Relaxed structures from a DFT study of these cases:
- a Si dangling bond (backed by two Si and one O) with B in place of the Si near the interface of Al2O3 on Si(001)
- a Si dangling bond (backed by two Si and one O) near the interface of Al2O3 on Si(001)

They can include metastable forms and reference structures, such as a clean host or a free molecule. Learned potentials proposed many of the starting structures, and made any amorphous part.

A periodic cell (Al54BH3O93Si103, charge +1, net moment 1 μB), relaxed in r2SCAN:
254
Lattice="10.8885 0 0 0 10.8885 0 0.0498 0.3116 31.9149" pbc="T T T"
O 3.97 7.072 0.098
O 1.379 4.158 0.335
Si 8.344 2.578 0.545
Si 5.025 5.882 0.514
Si 5.982 10.412 0.484
Si 0.165 5.309 0.616
Si 7.701 8.735 0.635
Si 10.696 0.483 0.69
Si 3.009 8.249 0.72
B 2.207 3.383 1.074
Si 6.832 1.328 1.826
Si 3.946 4.203 1.821
Si 1.348 6.975 1.83
Si 6.731 6.952 1.839
Si 1.452 1.637 1.916
Si 9.477 4.169 1.911
Si 9.472 9.702 1.86
Si 4.281 9.679 1.997
Si 5.43 2.828 3.09
Si 2.8 0.18 3.202
Si 8.129 5.595 3.183
Si 10.878 8.324 3.178
Si 8.172 0.127 3.331
Si 10.85 2.855 3.322
Si 2.682 5.613 3.264
Si 5.502 8.267 3.374
Si 6.772 4.199 4.515
Si 1.383 9.689 4.527
Si 4.121 1.531 4.582
Si 1.341 4.248 4.631
Si 4.067 6.93 4.641
Si 9.513 6.958 4.556
Si 9.522 1.49 4.67
Si 6.849 9.638 4.697
Si 5.447 5.551 5.944
Si 2.708 8.326 5.946
Si 0.036 0.124 5.957
Si 5.455 0.155 5.977
Si 2.735 2.871 5.951
Si 8.137 2.886 5.952
Si 10.87 5.615 5.965
Si 8.21 8.283 6.014
Si 1.379 1.497 7.316
Si 6.814 1.514 7.339
Si 4.091 4.221 7.316
Si 9.514 4.238 7.314
Si 6.81 6.913 7.32
Si 1.362 6.968 7.323
Si 4.079 9.669 7.316
Si 9.577 9.665 7.333
Si 2.724 0.133 8.695
Si 8.204 0.145 8.684
Si 5.445 2.879 8.691
Si 10.885 2.86 8.672
Si 2.741 5.592 8.673
Si 8.174 5.583 8.706
Si 0.027 8.323 8.709
Si 5.451 8.3 8.676
Si 4.093 1.501 10.021
Si 1.369 4.227 10.014
Si 9.538 6.974 10.038
Si 6.838 9.661 10.024
Si 9.544 1.502 10.075
Si 6.819 4.22 10.057
Si 4.106 6.934 10.055
Si 1.371 9.671 10.084
Si 5.496 0.171 11.362
Si 2.717 2.845 11.379
Si 8.153 2.853 11.441
Si 5.506 5.605 11.442
Si 10.904 5.607 11.369
Si 2.74 8.29 11.422
Si 8.187 8.317 11.435
Si 10.892 0.136 11.472
Si 4.137 4.165 12.688
Si 9.517 4.284 12.706
Si 4.162 9.681 12.67
Si 1.382 1.514 12.799
Si 6.806 1.477 12.83
Si 1.357 6.927 12.774
Si 6.881 6.958 12.845
Si 9.498 9.678 12.847
Si 2.797 5.513 14.017
Si 10.822 2.935 14.065
Si 5.512 8.421 14.111
Si 2.836 10.988 14.066
Si 5.426 2.856 14.177
Si 8.252 5.566 14.236
Si 10.859 8.27 14.173
Si 8.128 0.143 14.283
Si 4.14 6.96 15.253
Si 1.428 4.175 15.368
Si 1.416 9.672 15.367
Si 9.481 1.649 15.521
Si 6.81 4.188 15.538
Si 4.085 1.461 15.564
Si 9.584 6.933 15.683
Si 6.751 9.681 15.724
Si 0.432 0.589 16.439
Si 2.143 2.267 16.59
Si 2.667 8.138 16.624
Si 5.669 5.899 16.659
Si 0.512 5.798 16.771
Si 7.965 8.095 17.043
Si 5.581 0.431 17.122
Si 7.944 2.726 17.058
O 1.564 7.017 17.146
O 6.841 6.899 17.28
O 6.956 1.384 17.518
H 4.873 5.36 17.777
O 3.608 8.715 17.785
H 0.101 0.287 17.857
O 2.216 2.35 18.244
O 0.44 5.033 18.21
O 8.523 8.753 18.397
O 8.291 3.362 18.472
O 5.183 0.375 18.749
Al 1.634 0.857 19.312
Al 1.076 3.633 19.267
O 1.531 10.034 19.263
Al 7.034 0.887 19.433
Al 3.766 8.271 19.453
O 8.795 0.617 19.606
O 2.522 4.676 19.589
O 5.47 7.633 19.576
O 0.354 2.055 19.675
O 5.444 4.713 19.818
Al 1.19 6.056 19.767
O 7.948 5.629 19.859
Al 8.667 9.639 19.942
Al 6.285 6.171 20.03
O 2.278 7.481 19.989
O 10.72 7.217 20.091
Al 7.65 3.791 20.16
O 6.598 2.308 20.319
O 6.922 10.161 20.314
Al 4.447 0.201 20.448
Al 0.889 8.793 20.353
O 2.906 1.052 20.534
Al 9.847 1.606 20.636
Al 3.932 4.438 20.574
O 0.299 4.689 20.581
Al 9.153 6.638 20.711
O 4.306 9.39 20.716
O 10.204 9.645 20.795
Al 6.053 8.701 20.989
O 8.118 8.12 21.091
O 9.093 3.14 21.163
O 4.162 3.046 21.627
O 6.126 6.657 21.773
O 5.259 0.736 21.933
O 10.652 0.941 22.041
O 3.437 5.514 21.995
Al 2.836 1.931 22.074
Al 5.876 2.51 22.073
O 6.955 4.075 22.053
O 1.416 9.227 22.105
Al 10.476 4.444 22.16
O 9.115 5.695 22.236
O 1.548 3.14 22.37
Al 10.676 10.046 22.515
O 6.257 9.151 22.748
Al 4.681 6.483 22.753
O 7.399 1.682 22.905
Al 8.243 8.46 22.897
Al 6.705 10.942 22.921
Al 8.356 3.131 22.977
Al 2.207 4.664 22.976
O 0.754 5.625 23.057
Al 7.259 5.588 23.108
O 10.035 8.317 23.174
O 2.21 0.915 23.346
O 4.015 7.979 23.27
O 8.395 10.234 23.25
Al 2.465 8.794 23.412
Al 0.453 1.807 23.527
O 10.1 3.174 23.452
O 5.327 2.741 23.963
O 5.523 5.58 23.977
Al 0.055 7.012 23.956
O 7.693 7.16 23.961
O 10.787 10.839 24.243
O 7.986 4.36 24.314
Al 5.021 9.192 24.285
O 3.029 4.137 24.418
O 5.78 10.841 24.512
O 1.5 7.87 24.579
Al 4.788 4.216 24.703
O 3.248 9.784 24.721
Al 9.175 10.503 24.841
Al 2.2 0.467 25.102
Al 5.123 1.439 25.097
O 1.079 2.071 25.305
O 10.289 6.176 25.361
Al 8.91 5.074 25.598
O 5.755 8.3 25.646
O 3.496 1.603 25.715
Al 7.445 7.694 25.653
O 8.598 9.064 25.699
Al 2.349 3.184 25.856
O 8.605 0.628 26.192
Al 2.042 8.46 26.204
O 7.762 6.111 26.449
O 1.489 10.245 26.445
O 4.52 4.354 26.479
O 1.884 4.935 26.533
O 5.929 2.043 26.562
O 3.511 7.454 26.749
O 9.913 4.244 26.821
Al 0.32 5.764 26.918
Al 3.421 5.722 27.049
Al 7.403 1.393 27.183
O 0.843 7.541 27.19
Al 5.224 8.125 27.41
Al 8.273 9.775 27.364
O 2.75 2.909 27.745
Al 4.763 2.878 27.667
O 7.303 8.307 27.68
Al 0.461 10.891 27.748
Al 9.728 2.999 28.007
O 9.985 9.755 27.957
O 8.018 2.663 28.186
Al 7.661 6.606 28.174
O 7.091 10.907 28.217
O 10.704 1.564 28.346
O 5.703 6.564 28.255
O 4.713 9.446 28.358
O 9.487 6.899 28.535
Al 10.681 8.158 28.485
O 0.568 5.234 28.684
O 4.471 1.376 28.767
O 3.357 5.304 28.832
O 5.639 3.797 28.94
Al 1.961 4.207 28.877
Al 2.747 1.565 28.969
O 1.838 10.965 28.956
Al 5.486 10.767 29.105
O 8.006 5.239 29.299
Al 5.041 5.421 29.395
Al 7.316 3.655 29.521
Al 9.861 5.421 29.618
O 9.962 3.533 29.699
O 0.578 8.607 29.904
O 1.751 2.736 29.972
Al 10.928 2.116 30.198
Al 1.409 9.972 30.39
O 5.694 10.912 30.832
O 0.41 0.47 31.043
O 5.536 5.578 31.02
O 7.532 3.169 31.145
O 10.362 5.99 31.173
H 8.167 8.662 31.167
O 2.612 9.641 31.531
O 9.782 2.016 31.901

A periodic cell (Al54BH3O93Si103, charge +2), relaxed in r2SCAN:
254
Lattice="10.8885 0 0 0 10.8885 0 0.0498 0.3116 31.9149" pbc="T T T"
O 3.96 7.083 0.099
O 1.369 4.169 0.341
Si 8.335 2.583 0.54
Si 5.015 5.892 0.506
Si 5.976 10.416 0.478
Si 0.152 5.316 0.612
Si 7.696 8.74 0.628
Si 10.686 0.489 0.682
Si 2.998 8.26 0.717
B 2.197 3.392 1.074
Si 6.822 1.336 1.821
Si 3.938 4.213 1.817
Si 1.337 6.984 1.826
Si 6.721 6.961 1.832
Si 1.441 1.644 1.913
Si 9.465 4.176 1.909
Si 9.462 9.709 1.855
Si 4.274 9.687 1.994
Si 5.421 2.836 3.085
Si 2.791 0.189 3.197
Si 8.118 5.606 3.179
Si 10.866 8.333 3.175
Si 8.161 0.135 3.326
Si 10.841 2.865 3.318
Si 2.671 5.622 3.26
Si 5.492 8.275 3.37
Si 6.767 4.204 4.506
Si 1.377 9.693 4.52
Si 4.116 1.535 4.574
Si 1.335 4.252 4.626
Si 4.063 6.933 4.634
Si 9.507 6.962 4.55
Si 9.518 1.492 4.662
Si 6.846 9.64 4.691
Si 2.728 2.876 5.949
Si 8.132 2.893 5.947
Si 5.441 5.555 5.941
Si 2.7 8.332 5.944
Si 0.028 0.129 5.955
Si 5.447 0.161 5.973
Si 10.863 5.621 5.963
Si 8.204 8.289 6.013
Si 1.38 1.494 7.308
Si 6.817 1.512 7.327
Si 4.091 4.219 7.308
Si 9.514 4.236 7.307
Si 6.811 6.911 7.314
Si 1.362 6.966 7.316
Si 4.079 9.668 7.308
Si 9.578 9.663 7.329
Si 2.721 0.134 8.695
Si 8.201 0.146 8.683
Si 5.444 2.879 8.688
Si 10.883 2.859 8.671
Si 2.74 5.593 8.672
Si 8.171 5.584 8.705
Si 0.025 8.323 8.709
Si 5.45 8.3 8.676
Si 4.1 1.495 10.014
Si 1.374 4.221 10.006
Si 4.111 6.929 10.049
Si 9.542 6.967 10.032
Si 6.843 9.655 10.018
Si 9.548 1.496 10.067
Si 6.823 4.212 10.051
Si 1.376 9.665 10.079
Si 5.499 0.166 11.364
Si 2.72 2.843 11.381
Si 8.155 2.849 11.443
Si 0.018 5.602 11.368
Si 5.505 5.599 11.445
Si 2.744 8.287 11.425
Si 8.19 8.313 11.437
Si 10.893 0.132 11.472
Si 4.144 4.155 12.69
Si 9.523 4.276 12.7
Si 4.169 9.675 12.669
Si 1.388 1.506 12.792
Si 6.81 1.471 12.825
Si 1.362 6.919 12.767
Si 6.886 6.948 12.838
Si 9.501 9.675 12.842
Si 2.798 5.508 14.025
Si 10.824 2.927 14.068
Si 5.518 8.417 14.118
Si 2.841 10.984 14.07
Si 5.431 2.849 14.187
Si 8.256 5.558 14.238
Si 10.864 8.264 14.171
Si 8.13 11.026 14.286
Si 4.15 6.949 15.251
Si 1.433 4.159 15.366
Si 1.418 9.668 15.361
Si 9.482 1.639 15.517
Si 6.82 4.181 15.536
Si 4.087 1.455 15.568
Si 9.589 6.927 15.672
Si 6.754 9.681 15.723
Si 0.425 0.572 16.448
Si 2.139 2.254 16.605
Si 2.674 8.136 16.627
Si 5.676 5.891 16.667
Si 0.517 5.792 16.773
Si 7.973 8.092 17.047
Si 5.581 0.431 17.141
Si 7.948 2.718 17.071
O 1.567 7.014 17.12
O 6.85 6.897 17.262
O 6.955 1.383 17.519
H 4.888 5.347 17.787
O 3.617 8.711 17.782
H 0.076 0.258 17.856
O 0.443 5.027 18.202
O 2.22 2.342 18.25
O 8.538 8.752 18.39
O 8.308 3.362 18.474
O 5.178 0.375 18.757
Al 1.637 0.855 19.33
Al 1.059 3.634 19.282
O 1.534 10.034 19.252
Al 7.035 0.879 19.456
Al 3.78 8.262 19.454
O 8.796 0.613 19.608
O 2.506 4.67 19.607
O 5.483 7.629 19.564
O 0.349 2.048 19.67
O 5.423 4.722 19.813
Al 1.19 6.056 19.786
O 7.949 5.622 19.863
Al 8.672 9.629 19.947
Al 6.284 6.163 20.042
O 2.283 7.48 19.978
O 10.724 7.221 20.091
Al 7.67 3.786 20.174
O 6.603 2.314 20.316
O 6.927 10.145 20.304
Al 0.895 8.796 20.353
Al 4.44 11.082 20.466
O 2.902 1.048 20.551
Al 9.85 1.595 20.645
Al 3.923 4.439 20.585
O 0.264 4.699 20.57
Al 9.165 6.623 20.721
O 4.311 9.38 20.717
O 10.213 9.65 20.792
Al 6.061 8.689 20.994
O 8.13 8.113 21.091
O 9.101 3.129 21.172
O 4.161 3.044 21.63
O 6.125 6.67 21.773
O 5.276 0.732 21.928
O 10.664 0.938 22.044
O 3.44 5.521 22
Al 2.816 1.953 22.077
Al 5.878 2.511 22.078
O 6.96 4.077 22.05
O 1.423 9.23 22.104
Al 10.496 4.43 22.173
O 9.121 5.681 22.245
O 1.536 3.174 22.346
Al 10.677 10.043 22.518
O 6.267 9.152 22.749
Al 4.685 6.487 22.759
O 7.405 1.683 22.905
Al 8.248 8.459 22.899
Al 6.715 10.943 22.926
Al 8.362 3.131 22.985
Al 2.212 4.677 22.986
O 0.759 5.636 23.055
Al 7.267 5.585 23.115
O 10.04 8.318 23.172
O 8.404 10.235 23.245
O 4.02 7.981 23.274
O 2.2 0.943 23.355
Al 2.471 8.798 23.414
O 10.104 3.165 23.466
Al 0.439 1.786 23.554
O 5.332 2.741 23.961
O 5.528 5.576 23.975
Al 0.059 7.017 23.96
O 7.697 7.159 23.961
O 10.785 10.844 24.247
O 7.988 4.356 24.319
Al 5.025 9.198 24.285
O 3.03 4.132 24.42
O 5.794 10.843 24.515
O 1.504 7.878 24.583
Al 4.791 4.214 24.705
O 3.26 9.805 24.7
Al 9.172 10.504 24.843
Al 2.216 0.47 25.107
Al 5.132 1.44 25.097
O 1.079 2.064 25.327
O 10.293 6.176 25.362
Al 8.912 5.078 25.599
O 5.755 8.302 25.646
O 3.505 1.608 25.717
Al 7.445 7.695 25.654
O 8.599 9.064 25.698
Al 2.35 3.183 25.862
O 8.608 0.629 26.195
Al 2.036 8.454 26.215
O 7.763 6.113 26.449
O 1.499 10.241 26.443
O 4.521 4.356 26.48
O 1.884 4.935 26.539
O 5.934 2.047 26.561
O 3.51 7.457 26.748
O 9.913 4.249 26.824
Al 0.32 5.763 26.921
Al 3.424 5.724 27.048
Al 7.405 1.393 27.183
O 0.84 7.539 27.198
Al 5.224 8.128 27.409
Al 8.275 9.776 27.364
O 2.753 2.91 27.746
Al 4.764 2.878 27.664
O 7.303 8.31 27.68
Al 0.463 10.897 27.735
Al 9.726 3.002 28.004
O 9.989 9.758 27.957
O 8.018 2.662 28.188
Al 7.66 6.609 28.174
O 7.092 10.908 28.219
O 10.706 1.569 28.341
O 5.703 6.566 28.253
O 4.711 9.444 28.362
O 9.483 6.903 28.54
Al 10.679 8.16 28.491
O 0.565 5.234 28.689
O 4.473 1.376 28.766
O 3.356 5.308 28.832
O 5.636 3.797 28.941
Al 1.963 4.21 28.871
Al 2.75 1.566 28.968
O 1.834 10.969 28.955
Al 5.486 10.768 29.099
O 8.002 5.24 29.299
Al 5.04 5.421 29.39
Al 7.314 3.655 29.516
Al 9.856 5.422 29.614
O 9.958 3.532 29.701
O 0.573 8.604 29.915
O 1.754 2.739 29.973
Al 10.933 2.118 30.181
Al 1.401 9.976 30.384
O 5.689 10.914 30.831
O 0.399 0.476 31.04
O 5.528 5.585 31.018
O 7.52 3.175 31.146
O 10.346 5.995 31.174
H 8.166 8.666 31.162
O 2.595 9.661 31.542
O 9.77 2.021 31.91

A periodic cell (Al54BH3O93Si103), relaxed in r2SCAN:
254
Lattice="10.8885 0 0 0 10.8885 0 0.0498 0.3116 31.9149" pbc="T T T"
O 3.973 7.065 0.097
O 1.381 4.151 0.332
Si 8.345 2.573 0.549
Si 5.026 5.875 0.519
Si 5.981 10.408 0.489
Si 0.166 5.302 0.619
Si 7.7 8.73 0.641
Si 10.699 0.478 0.697
Si 3.011 8.241 0.723
B 2.209 3.377 1.077
Si 6.833 1.323 1.83
Si 3.947 4.195 1.825
Si 6.733 6.944 1.844
Si 1.349 6.968 1.834
Si 1.454 1.633 1.922
Si 9.479 4.163 1.914
Si 9.473 9.697 1.865
Si 4.28 9.673 2.001
Si 5.431 2.823 3.096
Si 2.801 0.174 3.208
Si 8.13 5.589 3.189
Si 10.879 8.318 3.183
Si 8.173 0.121 3.336
Si 10.85 2.849 3.328
Si 2.682 5.606 3.269
Si 5.503 8.261 3.377
Si 6.774 4.193 4.523
Si 1.383 9.683 4.536
Si 4.123 1.524 4.59
Si 1.343 4.242 4.639
Si 4.069 6.923 4.648
Si 9.514 6.952 4.564
Si 9.523 1.484 4.679
Si 6.85 9.632 4.704
Si 5.448 5.546 5.949
Si 0.037 0.119 5.962
Si 5.458 0.149 5.982
Si 2.736 2.865 5.956
Si 8.139 2.88 5.958
Si 10.873 5.608 5.969
Si 2.709 8.318 5.951
Si 8.211 8.277 6.018
Si 1.382 1.491 7.326
Si 6.816 1.508 7.35
Si 4.093 4.215 7.324
Si 9.517 4.232 7.323
Si 6.812 6.907 7.331
Si 1.364 6.961 7.333
Si 4.08 9.662 7.324
Si 9.578 9.66 7.342
Si 2.727 0.125 8.696
Si 8.207 0.138 8.687
Si 5.447 2.873 8.694
Si 10.887 2.854 8.675
Si 2.743 5.585 8.676
Si 8.178 5.577 8.707
Si 0.028 8.317 8.71
Si 5.452 8.294 8.678
Si 4.094 1.495 10.029
Si 1.37 4.222 10.023
Si 9.54 6.969 10.046
Si 6.839 9.655 10.032
Si 9.546 1.496 10.084
Si 6.822 4.215 10.065
Si 4.108 6.928 10.063
Si 1.372 9.665 10.091
Si 5.498 0.166 11.361
Si 2.718 2.837 11.376
Si 8.154 2.846 11.439
Si 0.018 5.604 11.369
Si 5.512 5.601 11.438
Si 2.739 8.283 11.42
Si 8.187 8.31 11.433
Si 10.896 0.13 11.472
Si 4.138 4.163 12.688
Si 9.518 4.279 12.71
Si 4.162 9.675 12.673
Si 1.384 1.509 12.807
Si 6.81 1.469 12.836
Si 1.359 6.922 12.782
Si 6.883 6.955 12.853
Si 9.5 9.668 12.851
Si 2.804 5.508 14.006
Si 10.826 2.932 14.058
Si 5.511 8.412 14.103
Si 2.836 10.98 14.061
Si 5.429 2.85 14.164
Si 8.253 5.562 14.231
Si 10.859 8.266 14.171
Si 8.133 11.024 14.279
Si 4.132 6.961 15.259
Si 1.427 4.181 15.367
Si 1.419 9.666 15.375
Si 9.485 1.648 15.523
Si 6.806 4.184 15.537
Si 4.088 1.458 15.56
Si 9.582 6.928 15.693
Si 6.752 9.668 15.723
Si 0.445 0.597 16.425
Si 2.151 2.274 16.572
Si 5.668 5.894 16.649
Si 2.662 8.13 16.619
Si 0.51 5.796 16.764
Si 7.944 2.723 17.041
Si 7.959 8.086 17.037
Si 5.584 0.421 17.101
O 1.563 7.011 17.174
O 6.836 6.887 17.302
O 6.96 1.375 17.514
H 4.865 5.357 17.764
O 3.599 8.713 17.788
H 0.134 0.312 17.854
O 2.21 2.35 18.236
O 0.435 5.027 18.21
O 8.509 8.744 18.402
O 8.281 3.35 18.468
O 5.191 0.367 18.74
Al 1.086 3.625 19.248
Al 1.63 0.853 19.288
O 1.527 10.028 19.275
Al 7.032 0.886 19.41
Al 3.753 8.273 19.45
O 8.795 0.612 19.601
O 2.532 4.673 19.575
O 5.456 7.629 19.586
O 0.359 2.054 19.681
Al 1.188 6.051 19.742
O 5.459 4.7 19.82
O 7.949 5.624 19.854
Al 8.662 9.638 19.934
Al 6.287 6.17 20.013
O 2.274 7.475 20.001
Al 7.637 3.786 20.141
O 10.716 7.209 20.086
O 6.596 2.295 20.319
O 6.921 10.168 20.325
Al 4.45 0.201 20.428
Al 0.883 8.783 20.35
O 2.908 1.05 20.515
Al 9.845 1.606 20.626
Al 3.936 4.431 20.56
O 0.32 4.681 20.583
Al 9.147 6.64 20.699
O 4.3 9.393 20.713
O 10.196 9.634 20.798
Al 6.046 8.706 20.98
O 8.108 8.116 21.088
O 9.087 3.141 21.155
O 4.161 3.041 21.621
O 6.13 6.636 21.77
O 5.244 0.733 21.933
O 10.638 0.937 22.04
O 3.436 5.503 21.988
Al 2.845 1.911 22.062
Al 5.874 2.503 22.065
O 6.952 4.064 22.053
Al 10.463 4.445 22.144
O 1.408 9.218 22.107
O 9.11 5.697 22.228
O 1.554 3.115 22.378
Al 10.672 10.041 22.512
Al 4.679 6.474 22.741
O 6.247 9.141 22.745
O 7.394 1.673 22.904
Al 8.239 8.452 22.89
Al 6.697 10.935 22.909
Al 8.352 3.125 22.966
Al 2.203 4.651 22.963
O 0.749 5.612 23.056
Al 7.253 5.583 23.095
O 10.028 8.309 23.175
O 2.213 0.894 23.336
O 4.011 7.969 23.265
O 8.384 10.224 23.253
O 10.097 3.175 23.44
Al 2.459 8.781 23.407
Al 0.458 1.814 23.506
Al 0.05 7 23.948
O 5.322 2.735 23.962
O 5.517 5.577 23.976
O 7.688 7.154 23.957
O 10.788 10.825 24.242
O 7.983 4.355 24.308
Al 5.016 9.181 24.279
O 3.024 4.136 24.414
O 5.769 10.833 24.506
O 1.496 7.855 24.574
Al 4.782 4.211 24.696
O 3.237 9.764 24.729
Al 9.173 10.493 24.837
Al 2.185 0.457 25.093
Al 5.114 1.43 25.091
O 1.075 2.068 25.29
O 10.285 6.168 25.358
Al 8.907 5.067 25.592
Al 7.442 7.686 25.647
O 5.752 8.293 25.644
O 3.486 1.592 25.708
O 8.595 9.055 25.7
Al 2.346 3.176 25.847
O 8.599 0.619 26.189
Al 2.043 8.458 26.194
O 7.76 6.105 26.446
O 1.481 10.241 26.445
O 4.517 4.345 26.475
O 1.881 4.927 26.531
O 5.921 2.031 26.559
O 3.509 7.446 26.748
O 9.909 4.235 26.817
Al 0.318 5.759 26.913
Al 3.42 5.714 27.045
Al 7.398 1.385 27.18
O 0.842 7.537 27.183
Al 5.222 8.118 27.408
Al 8.268 9.768 27.362
O 2.746 2.901 27.74
Al 4.759 2.871 27.665
O 7.298 8.3 27.682
Al 0.457 10.883 27.752
Al 9.725 2.992 28.005
O 9.978 9.748 27.956
O 8.014 2.657 28.182
Al 7.659 6.6 28.172
O 7.087 10.901 28.216
O 10.698 1.556 28.346
O 5.699 6.556 28.253
O 4.713 9.441 28.355
O 9.485 6.893 28.532
Al 10.679 8.152 28.479
O 0.565 5.229 28.679
O 4.467 1.37 28.767
O 3.354 5.295 28.828
O 5.637 3.79 28.937
Al 1.957 4.2 28.872
Al 2.742 1.559 28.968
O 1.837 10.958 28.955
Al 5.483 10.761 29.109
O 8.004 5.233 29.295
Al 5.037 5.414 29.397
Al 7.314 3.648 29.521
Al 9.861 5.416 29.618
O 9.96 3.528 29.694
O 0.577 8.605 29.894
O 1.746 2.731 29.967
Al 10.921 2.112 30.208
Al 1.408 9.966 30.393
O 5.694 10.908 30.833
O 0.412 0.464 31.045
O 5.533 5.572 31.019
O 7.537 3.161 31.142
O 10.367 5.982 31.17
H 8.162 8.66 31.169
O 2.616 9.626 31.523
O 9.786 2.012 31.895
